Relaxed structures from a DFT study of these cases:
- bis(acetylacetonato)dicarbonylruthenium adsorbed on a full inhibitor layer of (dimethylamino)trimethylsilane (bound by SiMe3(NMe2) → SiC5H14N* + ½ H2; 1.9 per nm²) on bare Ru(0001)
- the reaction Ru(acac)2(CO)2 → Ru(acac)(CO)2* + acac* (Ru(acac)2(CO)2 = bis(acetylacetonato)dicarbonylruthenium) at a full inhibitor layer of (dimethylamino)trimethylsilane (bound by SiMe3(NMe2) → SiC5H14N* + ½ H2; 1.9 per nm²) on bare Ru(0001)
- the reaction Ru(acac)2(CO)2 → Ru(acac)2(CO)* + CO* (Ru(acac)2(CO)2 = bis(acetylacetonato)dicarbonylruthenium) at a full inhibitor layer of (dimethylamino)trimethylsilane (bound by SiMe3(NMe2) → SiC5H14N* + ½ H2; 1.9 per nm²) on bare Ru(0001)
- the reaction [C5H14NSi]* + Ru(acac)2(CO)2 → acac* + [C5H14NSi]Ru(acac)(CO)2* (Ru(acac)2(CO)2 = bis(acetylacetonato)dicarbonylruthenium) at a full inhibitor layer of (dimethylamino)trimethylsilane (bound by SiMe3(NMe2) → SiC5H14N* + ½ H2; 1.9 per nm²) on bare Ru(0001)
- bis(acetylacetonato)dicarbonylruthenium adsorbed on a full inhibitor layer of (dimethylamino)trimethylsilane (bound by SiMe3(NMe2) → SiC5H14N* + ½ H2; 1.9 per nm²), less one molecule per cell, on bare Ru(0001)
- the reaction Ru(acac)2(CO)2 → Ru(acac)2(CO)* + CO* (Ru(acac)2(CO)2 = bis(acetylacetonato)dicarbonylruthenium) at a full inhibitor layer of (dimethylamino)trimethylsilane (bound by SiMe3(NMe2) → SiC5H14N* + ½ H2; 1.9 per nm²), less one molecule per cell, on bare Ru(0001)

They can include metastable forms and reference structures, such as a clean host or a free molecule. Learned potentials proposed many of the starting structures, and made any amorphous part.

A slab (C27H56N3O6Ru101Si3), relaxed in r2SCAN+rVV10 with the first 50 atoms held:
196
Lattice="13.485 0 0 -6.7425 11.6784 0 0 0 30" pbc="T T F"
Ru 0 1.557 6
Ru 2.697 1.557 6
Ru 5.394 1.557 6
Ru 8.091 1.557 6
Ru 10.788 1.557 6
Ru -1.349 3.893 6
Ru 1.348 3.893 6
Ru 4.045 3.893 6
Ru 6.742 3.893 6
Ru 9.439 3.893 6
Ru -2.697 6.229 6
Ru 0 6.229 6
Ru 2.697 6.229 6
Ru 5.394 6.229 6
Ru 8.091 6.229 6
Ru -4.046 8.564 6
Ru -1.349 8.564 6
Ru 1.348 8.564 6
Ru 4.045 8.564 6
Ru 6.742 8.564 6
Ru -5.394 10.9 6
Ru -2.697 10.9 6
Ru 0 10.9 6
Ru 2.697 10.9 6
Ru 5.394 10.9 6
Ru 1.348 0.779 8.126
Ru 4.045 0.779 8.126
Ru 6.742 0.779 8.126
Ru 9.439 0.779 8.126
Ru 12.136 0.779 8.126
Ru 0 3.114 8.126
Ru 2.697 3.114 8.126
Ru 5.394 3.114 8.126
Ru 8.091 3.114 8.126
Ru 10.788 3.114 8.126
Ru -1.349 5.45 8.126
Ru 1.348 5.45 8.126
Ru 4.045 5.45 8.126
Ru 6.742 5.45 8.126
Ru 9.439 5.45 8.126
Ru -2.697 7.786 8.126
Ru 0 7.786 8.126
Ru 2.697 7.786 8.126
Ru 5.394 7.786 8.126
Ru 8.091 7.786 8.126
Ru -4.046 10.121 8.126
Ru -1.349 10.121 8.126
Ru 1.348 10.121 8.126
Ru 4.045 10.121 8.126
Ru 6.742 10.121 8.126
Ru 10.788 1.525 10.209
Ru -0.022 1.558 10.245
Ru 2.71 1.575 10.238
Ru 5.411 1.56 10.223
Ru -1.36 3.896 10.243
Ru 1.358 3.896 10.25
Ru 6.738 3.907 10.249
Ru 9.422 3.896 10.235
Ru 8.089 6.221 10.249
Ru -4.044 8.577 10.237
Ru -5.389 10.896 10.241
Ru 8.109 1.549 10.264
Ru 4.05 3.887 10.25
Ru -2.702 6.211 10.26
Ru -0.002 6.227 10.252
Ru 2.697 6.221 10.251
Ru 5.398 6.239 10.268
Ru -1.342 8.572 10.252
Ru 1.342 8.567 10.254
Ru 4.049 8.577 10.271
Ru 6.726 8.57 10.255
Ru -2.675 10.904 10.253
Ru 0.014 10.906 10.262
Ru 2.692 10.881 10.299
Ru 5.389 10.902 10.27
Ru 1.382 0.798 12.26
Ru 4.01 0.793 12.311
Ru 6.719 0.779 12.29
Ru 12.146 0.824 12.33
Ru 0.01 3.101 12.282
Ru 5.402 3.105 12.267
Ru 8.025 3.141 12.325
Ru 10.79 3.147 12.327
Ru -1.312 5.437 12.322
Ru 6.71 5.439 12.317
Ru 1.35 5.464 12.266
Ru 4.067 5.456 12.28
Ru 9.394 5.523 12.341
Ru -0.011 7.749 12.266
Ru -2.697 7.758 12.279
Ru 2.706 7.768 12.313
Ru 5.4 7.753 12.294
Ru 8.093 7.776 12.293
Ru 6.756 10.141 12.309
Ru -4.031 10.156 12.273
Ru 9.516 0.795 12.42
Ru 2.727 3.164 12.379
Ru 1.29 10.049 12.382
Ru -1.365 10.104 12.351
Ru 4.114 10.121 12.399
C 9.188 2.044 13.934
C 2.771 0.426 14.039
C -1.876 3.614 14.034
C 9.348 6.854 14.026
H 8.571 7.73 14.106
H 1.687 0.792 14.164
H -3.162 7.396 14.25
H 3.059 8.387 14.16
H 7.04 9.558 14.235
H 6.57 11.352 14.174
O 8.245 2.628 14.483
O -1.36 4.627 14.499
C -1.695 9.957 14.466
H -3.978 11.099 14.497
Ru 11.051 1.845 14.627
N 1.226 9.468 14.597
O 4.425 9.908 14.595
N 2.828 3.279 14.653
H 1.104 4.49 14.743
H 3.255 5.341 14.715
H -0.458 6.716 14.656
H 1.614 7.38 14.65
H -2.644 9.463 14.723
H 2.608 11.062 14.716
H 4.692 4.302 14.796
C 2.139 8.32 14.803
C 6.7 10.457 14.825
H -1.793 10.987 14.808
H 5.864 2.433 14.856
H 0.774 2.753 14.879
C 3.658 4.403 15.126
H 6.454 7.64 15.086
Si 3.472 1.681 15.237
C 1.469 3.544 15.159
C 1.733 10.707 15.239
H 0.961 11.479 15.181
Si -0.367 9.126 15.415
C 5.377 10.133 15.424
H -5.986 10.674 15.532
H 5.769 0.847 15.587
C 5.299 1.832 15.573
H 5.207 6.515 15.583
C -0.581 7.287 15.58
N 7.179 5.788 15.776
Si 8.865 6.258 15.763
C 6.211 6.877 15.829
H 2.597 8.346 15.8
H -1.592 7.077 15.939
H 9.737 3.945 15.987
O 9.968 1.051 16.2
O -1.048 2.216 16.151
H 1.476 3.629 16.249
H 3.623 4.48 16.223
H 0.12 6.886 16.319
H 2.009 10.512 16.272
C 9.875 4.893 16.509
H -2.547 5.132 16.491
H 8.468 8.627 16.486
H 5.439 2.268 16.567
H 7.424 3.855 16.579
H 5.788 4.507 16.673
H 1.63 1.121 16.84
C 6.845 4.76 16.757
H 6.164 7.361 16.816
C 5.343 10.109 16.818
C 2.709 1.276 16.905
C -4.426 7.784 16.854
H -3.384 8.113 16.913
C -0.303 9.736 17.189
H 3.16 0.341 17.257
H 6.277 10.417 17.276
H -0.323 10.823 17.281
C -1.278 2.377 17.399
C 10.037 1.251 17.453
O 3.242 9.195 17.502
H 9.571 4.759 17.551
H 2.913 2.036 17.664
H -0.164 4.156 17.721
H -1.187 9.344 17.703
H 0.582 9.364 17.713
H 7.946 1.057 17.767
H 7.01 5.094 17.796
C 4.346 9.704 17.754
H 8.724 7.573 17.874
C 11.086 1.917 18.082
H 0.724 2.685 18.11
C -0.254 3.163 18.169
C 8.873 0.751 18.255
H 2.142 11.336 18.274
H 11.018 2.101 19.145
H -0.535 3.266 19.214
C 4.728 9.868 19.218
H 8.897 1.124 19.277
H 5.441 10.676 19.382
H 5.183 8.937 19.57
H 3.828 10.035 19.809

A slab (C15H42N3Ru100Si3), relaxed in r2SCAN+rVV10 with the first 50 atoms held:
163
Lattice="13.485 0 0 -6.7425 11.6784 0 0 0 25" pbc="T T F"
Ru 0 1.557 6
Ru 2.697 1.557 6
Ru 5.394 1.557 6
Ru 8.091 1.557 6
Ru 10.788 1.557 6
Ru -1.349 3.893 6
Ru 1.348 3.893 6
Ru 4.045 3.893 6
Ru 6.742 3.893 6
Ru 9.439 3.893 6
Ru -2.697 6.229 6
Ru 0 6.229 6
Ru 2.697 6.229 6
Ru 5.394 6.229 6
Ru 8.091 6.229 6
Ru -4.046 8.564 6
Ru -1.349 8.564 6
Ru 1.348 8.564 6
Ru 4.045 8.564 6
Ru 6.742 8.564 6
Ru -5.394 10.9 6
Ru -2.697 10.9 6
Ru 0 10.9 6
Ru 2.697 10.9 6
Ru 5.394 10.9 6
Ru 1.348 0.779 8.126
Ru 4.045 0.779 8.126
Ru 6.742 0.779 8.126
Ru 9.439 0.779 8.126
Ru 12.136 0.779 8.126
Ru 0 3.114 8.126
Ru 2.697 3.114 8.126
Ru 5.394 3.114 8.126
Ru 8.091 3.114 8.126
Ru 10.788 3.114 8.126
Ru -1.349 5.45 8.126
Ru 1.348 5.45 8.126
Ru 4.045 5.45 8.126
Ru 6.742 5.45 8.126
Ru 9.439 5.45 8.126
Ru -2.697 7.786 8.126
Ru 0 7.786 8.126
Ru 2.697 7.786 8.126
Ru 5.394 7.786 8.126
Ru 8.091 7.786 8.126
Ru -4.046 10.121 8.126
Ru -1.349 10.121 8.126
Ru 1.348 10.121 8.126
Ru 4.045 10.121 8.126
Ru 6.742 10.121 8.126
Ru -0.018 1.564 10.234
Ru 2.704 1.575 10.25
Ru 5.394 1.562 10.242
Ru 9.436 3.891 10.229
Ru -2.693 6.216 10.246
Ru 2.703 6.226 10.247
Ru 8.082 6.219 10.248
Ru -4.043 8.57 10.243
Ru 4.044 8.562 10.247
Ru 6.732 8.566 10.24
Ru -5.404 10.888 10.236
Ru 8.089 1.557 10.253
Ru 10.784 1.552 10.262
Ru -1.354 3.893 10.254
Ru 1.358 3.889 10.254
Ru 4.04 3.887 10.265
Ru 6.741 3.903 10.27
Ru 0.002 6.226 10.252
Ru 5.405 6.215 10.269
Ru -1.337 8.575 10.255
Ru 1.349 8.571 10.257
Ru -2.678 10.906 10.261
Ru 0.007 10.896 10.259
Ru 2.691 10.893 10.256
Ru 5.394 10.904 10.255
Ru 1.323 0.74 12.265
Ru 3.973 0.787 12.343
Ru 6.728 0.816 12.286
Ru 9.451 0.806 12.295
Ru 12.116 0.779 12.297
Ru -0.043 3.128 12.293
Ru 5.398 3.092 12.302
Ru 8.092 3.087 12.288
Ru 10.776 3.115 12.3
Ru -1.32 5.425 12.289
Ru 1.353 5.47 12.282
Ru 4.035 5.461 12.297
Ru 9.455 5.498 12.326
Ru -2.687 7.747 12.292
Ru 0.008 7.749 12.301
Ru 2.723 7.751 12.284
Ru 5.376 7.795 12.289
Ru 8.103 7.808 12.293
Ru 4.087 10.121 12.292
Ru 6.699 10.105 12.296
Ru -4.05 10.15 12.288
Ru 2.676 3.141 12.423
Ru 6.751 5.431 12.41
Ru -1.333 10.11 12.366
Ru 1.378 10.123 12.399
C 2.659 0.212 14.016
C 9.391 6.943 13.978
H 1.496 0.337 14.091
H 8.597 7.782 14.137
H -3.154 7.422 14.365
H -3.983 10.852 14.418
H 0.411 7.07 14.488
C -1.419 10.077 14.51
H 0.33 2.192 14.611
H 0.424 3.973 14.593
H 9.253 0.386 14.651
N 1.544 10.176 14.695
N 2.296 3.011 14.788
N 7.016 5.451 14.776
H 2.755 8.439 14.829
H -2.295 9.501 14.841
H 3.65 9.969 14.769
H -1.597 11.114 14.802
H 7.49 0.459 14.879
H 9.637 3.485 14.948
H 5.662 3.857 14.855
H 5.059 6.229 14.91
C 0.84 3.06 15.045
H 7.339 3.366 14.969
H 6.325 7.449 14.986
H 2.402 5.094 15.071
C 1.651 11.58 15.142
H 5.468 1.739 15.201
C 2.752 9.477 15.171
C 6.627 4.13 15.285
H 3.931 4.252 15.296
Si 8.725 5.808 15.288
C 6.054 6.441 15.311
Si 2.99 1.44 15.377
C 0.184 7.575 15.442
Si 0.04 9.436 15.402
C 2.864 4.187 15.475
C 9.699 4.273 15.702
H 10.753 4.565 15.764
H -0.772 7.168 15.788
C 4.735 1.623 16
H 0.616 3.088 16.12
H 0.959 7.261 16.149
H 1.813 11.638 16.227
H 2.816 9.501 16.27
H 6.547 4.127 16.383
H 6.017 6.407 16.409
H 4.972 0.714 16.559
H 2.675 4.145 16.559
H 0.963 0.672 16.655
H 4.818 2.461 16.696
H 9.402 3.872 16.676
H 8.203 7.768 16.779
C 2.005 0.904 16.887
C 8.656 6.781 16.897
H -3.802 6.93 17.246
C -0.004 9.92 17.227
H -4.279 11.673 17.286
H -0.142 10.991 17.388
H 2.017 1.65 17.687
H 8.12 6.252 17.69
H -0.855 9.41 17.688
H 0.89 9.61 17.775

A slab (C22H42N2O6Ru101Si2), relaxed in r2SCAN+rVV10 with the first 50 atoms held:
175
Lattice="13.485 0 0 -6.7425 11.6784 0 0 0 27.5" pbc="T T F"
Ru 0 1.557 6
Ru 2.697 1.557 6
Ru 5.394 1.557 6
Ru 8.091 1.557 6
Ru 10.788 1.557 6
Ru -1.349 3.893 6
Ru 1.348 3.893 6
Ru 4.045 3.893 6
Ru 6.742 3.893 6
Ru 9.439 3.893 6
Ru -2.697 6.229 6
Ru 0 6.229 6
Ru 2.697 6.229 6
Ru 5.394 6.229 6
Ru 8.091 6.229 6
Ru -4.046 8.564 6
Ru -1.349 8.564 6
Ru 1.348 8.564 6
Ru 4.045 8.564 6
Ru 6.742 8.564 6
Ru -5.394 10.9 6
Ru -2.697 10.9 6
Ru 0 10.9 6
Ru 2.697 10.9 6
Ru 5.394 10.9 6
Ru 1.348 0.779 8.126
Ru 4.045 0.779 8.126
Ru 6.742 0.779 8.126
Ru 9.439 0.779 8.126
Ru 12.136 0.779 8.126
Ru 0 3.114 8.126
Ru 2.697 3.114 8.126
Ru 5.394 3.114 8.126
Ru 8.091 3.114 8.126
Ru 10.788 3.114 8.126
Ru -1.349 5.45 8.126
Ru 1.348 5.45 8.126
Ru 4.045 5.45 8.126
Ru 6.742 5.45 8.126
Ru 9.439 5.45 8.126
Ru -2.697 7.786 8.126
Ru 0 7.786 8.126
Ru 2.697 7.786 8.126
Ru 5.394 7.786 8.126
Ru 8.091 7.786 8.126
Ru -4.046 10.121 8.126
Ru -1.349 10.121 8.126
Ru 1.348 10.121 8.126
Ru 4.045 10.121 8.126
Ru 6.742 10.121 8.126
Ru 0.005 1.565 10.244
Ru 5.398 1.553 10.235
Ru 10.786 1.555 10.246
Ru -1.335 3.89 10.242
Ru 4.021 3.904 10.216
Ru 6.744 3.896 10.214
Ru 2.685 6.233 10.232
Ru 4.042 8.552 10.241
Ru 2.694 1.562 10.254
Ru 8.094 1.571 10.251
Ru 1.341 3.891 10.251
Ru 9.444 3.905 10.256
Ru -2.695 6.238 10.272
Ru -0.001 6.218 10.251
Ru 5.41 6.22 10.265
Ru 8.078 6.219 10.273
Ru 6.754 8.547 10.272
Ru -4.052 8.55 10.265
Ru -1.337 8.575 10.25
Ru 1.349 8.578 10.26
Ru -5.396 10.908 10.26
Ru -2.69 10.903 10.263
Ru 0.013 10.9 10.256
Ru 2.695 10.892 10.255
Ru 5.39 10.892 10.255
Ru 1.345 0.755 12.321
Ru 4.073 0.776 12.313
Ru 6.775 0.829 12.312
Ru 9.471 0.788 12.289
Ru 12.111 0.756 12.265
Ru 2.682 3.116 12.29
Ru 5.327 3.139 12.262
Ru 10.769 3.116 12.275
Ru -1.342 5.448 12.279
Ru 9.494 5.445 12.314
Ru 1.33 5.456 12.28
Ru 0.014 7.736 12.29
Ru -2.633 7.774 12.3
Ru 2.671 7.783 12.274
Ru 5.389 7.8 12.33
Ru -4.054 10.128 12.278
Ru -1.359 10.088 12.313
Ru 4.052 10.128 12.285
Ru 6.745 10.126 12.28
Ru 8.232 3.049 12.358
Ru -0.01 3.093 12.403
Ru 6.708 5.428 12.421
Ru 3.974 5.477 12.445
Ru 1.354 10.133 12.383
Ru 8.148 7.784 12.478
C 5.635 2.035 13.943
Ru 6.795 3.538 14.297
C 3.688 5.804 14.251
C 1.238 0.258 14.393
O 4.915 1.141 14.434
O 7.091 5.787 14.397
C 8.134 6.658 14.398
O 5.472 8.152 14.443
C -1.739 9.656 14.366
H -2.286 8.704 14.537
H 11.153 2.958 14.629
H 3.117 3.216 14.553
H 9.71 5.166 14.63
C 7.844 8.084 14.622
H 9.111 0.38 14.66
H 11.87 1.331 14.713
N -0.2 2.926 14.675
H 0.409 7.099 14.673
N 1.355 10.189 14.673
H -6.361 11.292 14.651
H -4.594 11.424 14.748
H 2.557 8.427 14.781
H 3.451 9.96 14.764
H -2.36 10.463 14.772
H 7.362 0.494 14.936
H -0.959 4.879 14.886
H 0.806 4.769 14.971
C 11.977 2.367 15.063
C 9.348 6.095 15.103
H -3.315 6.809 15.15
C 6.518 8.46 15.054
H -4.839 8.613 15.133
C 2.55 9.457 15.143
C 1.507 11.58 15.152
Si 1.112 1.842 15.342
C -0.122 4.278 15.263
O 3.473 6.049 15.368
Si -0.181 9.448 15.355
C 2.667 2.833 15.483
C 0.156 7.629 15.604
O 8.279 3 15.734
H 3.44 2.207 15.932
O 5.621 3.995 15.993
H -0.756 7.167 15.994
H 2.521 3.705 16.124
H 9.04 5.812 16.12
H 11.856 2.385 16.152
H 2.603 9.444 16.243
H 1.686 11.601 16.235
H 0.968 7.438 16.31
H 5.489 9.848 16.318
H -0.185 4.24 16.361
C 6.359 9.19 16.356
H 7.252 9.756 16.62
C 8.222 3.088 17.002
C -0.431 10.219 17.049
H -0.722 11.27 16.978
C 0.618 1.44 17.121
H 6.183 8.445 17.139
H -0.236 0.762 17.182
C 5.912 3.971 17.221
H 9.822 1.707 17.315
H 10.259 3.394 17.546
H -1.247 9.685 17.544
H 1.467 0.936 17.592
H 0.394 2.325 17.724
C 9.472 2.656 17.725
H 4.323 5.286 17.74
H 0.448 10.146 17.694
C 7.143 3.556 17.756
H 4.058 3.612 18.2
C 4.812 4.404 18.152
H 9.32 2.56 18.799
H 7.251 3.569 18.832
H 5.176 4.6 19.159

A slab (C22H42N2O6Ru101Si2), relaxed in r2SCAN+rVV10 with the first 50 atoms held:
175
Lattice="13.485 0 0 -6.7425 11.6784 0 0 0 27.5" pbc="T T F"
Ru 0 1.557 6
Ru 2.697 1.557 6
Ru 5.394 1.557 6
Ru 8.091 1.557 6
Ru 10.788 1.557 6
Ru -1.349 3.893 6
Ru 1.348 3.893 6
Ru 4.045 3.893 6
Ru 6.742 3.893 6
Ru 9.439 3.893 6
Ru -2.697 6.229 6
Ru 0 6.229 6
Ru 2.697 6.229 6
Ru 5.394 6.229 6
Ru 8.091 6.229 6
Ru -4.046 8.564 6
Ru -1.349 8.564 6
Ru 1.348 8.564 6
Ru 4.045 8.564 6
Ru 6.742 8.564 6
Ru -5.394 10.9 6
Ru -2.697 10.9 6
Ru 0 10.9 6
Ru 2.697 10.9 6
Ru 5.394 10.9 6
Ru 1.348 0.779 8.126
Ru 4.045 0.779 8.126
Ru 6.742 0.779 8.126
Ru 9.439 0.779 8.126
Ru 12.136 0.779 8.126
Ru 0 3.114 8.126
Ru 2.697 3.114 8.126
Ru 5.394 3.114 8.126
Ru 8.091 3.114 8.126
Ru 10.788 3.114 8.126
Ru -1.349 5.45 8.126
Ru 1.348 5.45 8.126
Ru 4.045 5.45 8.126
Ru 6.742 5.45 8.126
Ru 9.439 5.45 8.126
Ru -2.697 7.786 8.126
Ru 0 7.786 8.126
Ru 2.697 7.786 8.126
Ru 5.394 7.786 8.126
Ru 8.091 7.786 8.126
Ru -4.046 10.121 8.126
Ru -1.349 10.121 8.126
Ru 1.348 10.121 8.126
Ru 4.045 10.121 8.126
Ru 6.742 10.121 8.126
Ru -0.001 1.571 10.237
Ru 8.091 1.557 10.239
Ru 10.782 1.559 10.245
Ru 0.006 6.226 10.246
Ru 5.409 6.226 10.245
Ru 4.05 8.557 10.245
Ru 6.741 8.561 10.234
Ru -2.687 10.89 10.248
Ru 2.688 1.568 10.257
Ru 5.394 1.557 10.251
Ru -1.336 3.893 10.255
Ru 1.346 3.889 10.258
Ru 4.05 3.898 10.251
Ru 6.743 3.888 10.253
Ru 9.436 3.897 10.254
Ru -2.697 6.224 10.251
Ru 2.699 6.227 10.255
Ru 8.078 6.24 10.269
Ru -4.052 8.563 10.263
Ru -1.338 8.562 10.252
Ru 1.345 8.571 10.262
Ru -5.394 10.907 10.266
Ru 0.01 10.891 10.251
Ru 2.689 10.889 10.266
Ru 5.392 10.902 10.257
Ru 1.359 0.777 12.328
Ru 4.047 0.791 12.274
Ru 6.745 0.804 12.267
Ru 9.457 0.802 12.282
Ru 12.106 0.778 12.269
Ru 2.729 3.139 12.317
Ru 5.391 3.096 12.288
Ru 8.115 3.093 12.287
Ru 10.748 3.13 12.282
Ru -1.342 5.429 12.278
Ru 9.462 5.4 12.29
Ru 1.367 5.468 12.284
Ru 4.03 5.487 12.294
Ru 2.714 7.742 12.288
Ru -2.668 7.756 12.293
Ru 0.021 7.76 12.311
Ru -1.362 10.147 12.325
Ru -4.045 10.151 12.287
Ru 4.043 10.152 12.287
Ru 6.707 10.156 12.302
Ru -0.016 3.107 12.391
Ru 6.742 5.393 12.354
Ru 5.342 7.773 12.381
Ru 1.349 10.137 12.393
Ru 8.088 7.766 12.481
C 6.387 8.573 13.959
C 9.173 7.407 14.117
O 6.117 9.773 14.307
C 1.618 0.56 14.443
H 3.09 3.75 14.434
H 0.019 7.22 14.381
O -3.116 7.469 14.419
C -1.629 10.385 14.433
H 5.536 2.979 14.485
H 9.175 0.419 14.649
H 11.2 2.749 14.632
O 6.736 5.536 14.571
H 2.665 0.31 14.685
H 12.138 1.233 14.738
N -0.176 3.009 14.657
N 1.378 10.255 14.674
H -1.719 11.441 14.733
H 7.41 0.574 14.802
H -1.182 4.862 14.797
H -2.54 9.87 14.771
H 3.468 9.955 14.845
H -5.734 11.408 14.816
H 7.26 3.06 14.895
H 0.588 4.968 14.898
H 2.506 8.464 14.872
C 12.094 2.28 15.07
Ru 7.522 7.392 15.109
C 1.533 11.655 15.11
C -0.279 4.378 15.197
C 2.535 9.504 15.206
Si 1.277 2.133 15.33
C 6.26 3.322 15.257
C -0.148 7.759 15.336
Si -0.207 9.619 15.321
C 2.727 3.301 15.378
C 6.18 4.791 15.474
H -1.109 7.402 15.716
H 3.569 2.744 15.797
H 2.529 4.151 16.038
H 0.648 7.412 16.003
O -5.203 9.08 15.961
H 8.389 0.041 16.201
H 11.978 2.293 16.162
H 6.031 2.765 16.167
H -0.355 4.372 16.295
H 2.553 9.535 16.306
O 8.564 6.153 16.474
C 5.525 5.257 16.607
O 6.098 7.563 16.647
H -3.638 11.035 16.692
C -4.408 9.061 16.958
C 5.422 6.583 17.066
C -0.271 10.091 17.146
C 0.877 1.838 17.151
H 5.025 4.503 17.2
H 0.183 1.008 17.299
C 9.391 6.595 17.322
H -0.466 11.154 17.301
H -2.782 4.928 17.372
C -4.071 10.426 17.489
H 0.465 2.722 17.647
C -3.844 7.947 17.594
H -1.105 9.539 17.59
H 1.805 1.585 17.67
H 3.631 7.495 17.745
H 0.631 9.823 17.704
H -4.994 10.916 17.801
C 10.143 5.538 18.087
C 4.443 6.894 18.166
H -3.382 10.385 18.331
H -3.152 8.158 18.397
H 9.433 4.875 18.585
H 4.017 5.998 18.612
H -2.655 5.957 18.821
H 4.93 7.501 18.93

A slab (C22H42N2O6Ru101Si2), relaxed in r2SCAN+rVV10 with the first 50 atoms held:
175
Lattice="13.485 0 0 -6.7425 11.6784 0 0 0 27.5" pbc="T T F"
Ru 0 1.557 6
Ru 2.697 1.557 6
Ru 5.394 1.557 6
Ru 8.091 1.557 6
Ru 10.788 1.557 6
Ru -1.349 3.893 6
Ru 1.348 3.893 6
Ru 4.045 3.893 6
Ru 6.742 3.893 6
Ru 9.439 3.893 6
Ru -2.697 6.229 6
Ru 0 6.229 6
Ru 2.697 6.229 6
Ru 5.394 6.229 6
Ru 8.091 6.229 6
Ru -4.046 8.564 6
Ru -1.349 8.564 6
Ru 1.348 8.564 6
Ru 4.045 8.564 6
Ru 6.742 8.564 6
Ru -5.394 10.9 6
Ru -2.697 10.9 6
Ru 0 10.9 6
Ru 2.697 10.9 6
Ru 5.394 10.9 6
Ru 1.348 0.779 8.126
Ru 4.045 0.779 8.126
Ru 6.742 0.779 8.126
Ru 9.439 0.779 8.126
Ru 12.136 0.779 8.126
Ru 0 3.114 8.126
Ru 2.697 3.114 8.126
Ru 5.394 3.114 8.126
Ru 8.091 3.114 8.126
Ru 10.788 3.114 8.126
Ru -1.349 5.45 8.126
Ru 1.348 5.45 8.126
Ru 4.045 5.45 8.126
Ru 6.742 5.45 8.126
Ru 9.439 5.45 8.126
Ru -2.697 7.786 8.126
Ru 0 7.786 8.126
Ru 2.697 7.786 8.126
Ru 5.394 7.786 8.126
Ru 8.091 7.786 8.126
Ru -4.046 10.121 8.126
Ru -1.349 10.121 8.126
Ru 1.348 10.121 8.126
Ru 4.045 10.121 8.126
Ru 6.742 10.121 8.126
Ru 0.008 1.571 10.243
Ru 2.695 1.562 10.239
Ru 5.399 1.56 10.248
Ru 4.048 3.889 10.248
Ru 6.737 3.871 10.2
Ru 5.383 6.25 10.23
Ru 8.108 6.227 10.245
Ru -4.043 8.566 10.238
Ru -1.335 8.563 10.243
Ru 4.055 8.561 10.236
Ru 6.733 8.562 10.25
Ru 8.085 1.57 10.271
Ru 10.777 1.568 10.252
Ru -1.335 3.882 10.288
Ru 1.344 3.881 10.253
Ru 9.438 3.903 10.28
Ru -2.695 6.218 10.261
Ru -0.005 6.22 10.26
Ru 2.695 6.232 10.255
Ru 1.346 8.568 10.26
Ru -5.382 10.9 10.255
Ru -2.687 10.887 10.251
Ru 0.001 10.883 10.264
Ru 2.693 10.891 10.259
Ru 5.384 10.891 10.251
Ru 6.684 5.405 12.209
Ru 1.311 0.745 12.332
Ru 9.453 0.742 12.272
Ru 4.016 0.78 12.283
Ru 6.719 0.791 12.28
Ru 12.141 0.754 12.286
Ru 2.731 3.11 12.284
Ru 5.377 3.066 12.285
Ru 10.804 3.093 12.33
Ru -1.327 5.469 12.298
Ru 1.346 5.468 12.284
Ru 4.013 5.455 12.276
Ru -2.666 7.795 12.276
Ru 0.014 7.758 12.304
Ru 2.707 7.757 12.28
Ru -4.03 10.129 12.284
Ru 4.06 10.079 12.28
Ru 6.741 10.138 12.304
Ru -1.359 10.152 12.347
Ru 0.059 3.143 12.416
Ru 9.449 5.501 12.356
Ru 5.432 7.725 12.415
Ru 8.136 7.793 12.377
Ru 1.374 10.121 12.397
Ru 8.056 3.105 12.499
C 0.026 0.234 14.015
C 9.067 3.119 14.092
H 12.391 0.53 14.152
O 6.296 5.45 14.2
O 9.071 5.891 14.443
C 6.079 6.832 14.376
C -1.431 10.66 14.427
H 6.789 10.881 14.448
O 10.183 2.752 14.459
C 8.659 7.2 14.463
C 7.297 7.625 14.496
H 5.423 0.063 14.626
H 9.492 0.302 14.56
H 2.582 3.493 14.601
H 0.024 7.379 14.631
H 1.561 4.947 14.717
H -2.826 7.997 14.666
N 1.49 10.285 14.683
H 7.76 0.679 14.799
N 0.472 3.132 14.761
H 3.535 9.794 14.77
H -2.411 10.397 14.84
H 2.443 8.403 14.853
H 7.142 8.612 14.923
H -0.78 4.815 14.972
H 4.026 6.676 15.009
H 3.202 1.321 15.065
C 1.684 3.914 15.074
C -3.811 8.075 15.15
H -4.115 9.125 15.14
C 1.82 11.669 15.069
Ru 7.806 4.375 15.22
C 2.581 9.435 15.182
Si 0.7 1.406 15.308
H -1.57 3.285 15.363
C -0.641 3.835 15.444
C 4.968 7.097 15.369
Si -0.115 9.814 15.399
H 4.835 8.17 15.508
C -0.143 7.951 15.557
C 2.459 1.058 15.82
C 6.661 3.062 15.762
H -1.107 7.628 15.957
H -4.199 11.658 15.994
H 8.751 0.072 16.148
O 5.922 2.244 16.117
H 1.862 3.95 16.161
H -3.681 7.736 16.188
H 5.218 6.637 16.329
H 0.628 7.636 16.268
H 2.645 9.466 16.281
H -0.397 3.993 16.503
H 12.062 1.228 16.613
O 9.254 3.733 16.585
O 7.281 5.766 16.659
C -0.357 1.144 16.838
H 2.717 1.563 16.755
H 13.31 0.129 17.206
C -0.139 10.442 17.173
H -0.214 11.529 17.225
C 9.613 4.327 17.643
H 7.364 8.192 17.597
H -0.119 1.835 17.651
C 7.956 6.151 17.664
H -1.026 10.031 17.665
H 0.729 10.122 17.758
H 11.042 2.756 17.897
C 9.088 5.518 18.163
C 7.423 7.387 18.334
C 10.713 3.651 18.416
H -1.927 4.332 18.541
H 6.406 7.201 18.686
H 9.549 5.921 19.055
H 8.043 7.702 19.17
H 10.36 3.386 19.415
